Relaxed crystal structures

K2BaMgSb2 (Pmc21), relaxed in HSE06:
{"group": "Pmc2_1", "cell": {"a": 5.105, "b": 9.885, "c": 8.566}, "sites": [["Mg", "2a", 0, 0.1762, 0.35], ["Sb", "2a", 0, 0.1094, -0.0091], ["Sb", "2b", 0.5, 0.3135, 0.4311], ["Ba", "2b", 0.5, 0.0516, 0.6994], ["K", "2a", 0, 0.4189, 0.7144], ["K", "2b", 0.5, 0.3417, 0.0379]]}

K4MgSb2 (R-3m), relaxed in HSE06:
{"group": "R-3m", "cell": {"a": 6.12, "c": 29.758}, "sites": [["Mg", "3a", 0, 0, 0], ["Sb", "6c", 0, 0, 0.089], ["K", "6c", 0, 0, 0.2082], ["K", "6c", 0, 0, 0.3958]]}

Ba3Mg2Sb2Te2 (R-3m), relaxed in HSE06:
{"group": "R-3m", "cell": {"a": 4.864, "c": 49.179}, "sites": [["Ba", "3a", 0, 0, 0], ["Ba", "6c", 0, 0, 0.4178], ["Te", "6c", 0, 0, 0.2911], ["Sb", "6c", 0, 0, 0.1286], ["Mg", "6c", 0, 0, 0.1873]]}

K3Ba2MgSb3 (Amm2), relaxed in HSE06:
{"group": "Amm2", "cell": {"a": 5.113, "b": 15.341, "c": 8.641}, "sites": [["Sb", "2a", 0, 0, 0.092], ["Mg", "2b", 0.5, 0, 0.2964], ["Sb", "4e", 0.5, 0.1624, 0.4924], ["K", "4e", 0.5, 0.1144, 0.8931], ["K", "2a", 0, 0, 0.5757], ["Ba", "4d", 0, 0.2086, 0.2262]]}

Ba2MgBiSb (Cmc21), relaxed in HSE06:
{"group": "Cmc2_1", "cell": {"a": 4.94, "b": 18.456, "c": 8.665}, "sites": [["Mg", "4a", 0, 0.0924, 0.37], ["Bi", "4a", 0, 0.0637, 0.0171], ["Sb", "4a", 0, 0.3339, 0.9452], ["Ba", "4a", 0, 0.2916, 0.5592], ["Ba", "4a", 0, 0.4653, 0.2217]]}

Ba5MgBi2Sb2 (Cm), relaxed in HSE06:
{"group": "Cm", "cell": {"a": 19.332, "b": 5.092, "c": 8.928, "beta": 93.34}, "sites": [["Bi", "2a", 0.064, 0, 0.008], ["Bi", "2a", 0.9435, 0, 0.4753], ["Mg", "2a", 0.0909, 0, 0.343], ["Sb", "2a", 0.6637, 0, 0.4353], ["Sb", "2a", 0.3063, 0, 0.9412], ["Ba", "2a", 0.8986, 0, 0.8435], ["Ba", "2a", 0.4609, 0, 0.1992], ["Ba", "2a", 0.543, 0, 0.6911], ["Ba", "2a", 0.6969, 0, 0.0597], ["Ba", "2a", 0.2841, 0, 0.5342]]}

Ba4MgSb2Te2 (P-4m2), relaxed in HSE06:
{"group": "P-4m2", "cell": {"a": 4.97, "c": 14.691}, "sites": [["Mg", "1a", 0, 0, 0], ["Sb", "2g", 0, 0.5, 0.1147], ["Ba", "2g", 0, 0.5, 0.3737], ["Te", "2g", 0, 0.5, 0.6127], ["Ba", "2g", 0, 0.5, 0.8457]]}

KBa3MgSb3 (Pm), relaxed in HSE06:
{"group": "Pm", "cell": {"a": 8.805, "b": 4.952, "c": 8.544, "beta": 119.97}, "sites": [["Mg", "1b", 0, 0.5, 0], ["Sb", "1a", 1.0145, 0, 0.1937], ["Sb", "1b", 0.3038, 0.5, 0.9287], ["Sb", "1b", 0.6813, 0.5, 0.6305], ["Ba", "1a", -0.0156, 0, 0.6725], ["K", "1b", 0.2251, 0.5, 0.4891], ["Ba", "1a", 0.4368, 0, 0.2629], ["Ba", "1a", 0.5912, 0, 0.8711]]}

KBa3MgSb3 (Pm), relaxed in HSE06:
{"group": "Pm", "cell": {"a": 8.59, "b": 5.059, "c": 8.812, "beta": 121.71}, "sites": [["Mg", "1b", 0, 0.5, 0], ["Sb", "1a", 0.0234, 0, 0.206], ["Sb", "1b", 0.3157, 0.5, 0.9526], ["Sb", "1b", 0.647, 0.5, 0.6433], ["K", "1a", 0.9772, 0, 0.7278], ["Ba", "1b", 0.1764, 0.5, 0.501], ["Ba", "1a", 0.4623, 0, 0.2864], ["Ba", "1a", 0.5813, 0, 0.8841]]}

Ba2MgBiSb (Pmc21), relaxed in HSE06:
{"group": "Pmc2_1", "cell": {"a": 5.07, "b": 9.793, "c": 8.775}, "sites": [["Mg", "2a", 0, 0.1779, 0.37], ["Bi", "2a", 0, 0.122, 0.0116], ["Sb", "2b", 0.5, 0.2972, 0.4369], ["Ba", "2b", 0.5, 0.0589, 0.7196], ["Ba", "2b", 0.5, 0.3721, 0.0625]]}

Ba2MgBiSb (Cmc21), relaxed in HSE06:
{"group": "Cmc2_1", "cell": {"a": 4.956, "b": 18.644, "c": 8.518}, "sites": [["Mg", "4a", 0, 0.0908, 0.37], ["Sb", "4a", 0, 0.06, 0.0211], ["Bi", "4a", 0, 0.3314, 0.9504], ["Ba", "4a", 0, 0.2974, 0.5481], ["Ba", "4a", 0, 0.4669, 0.225]]}
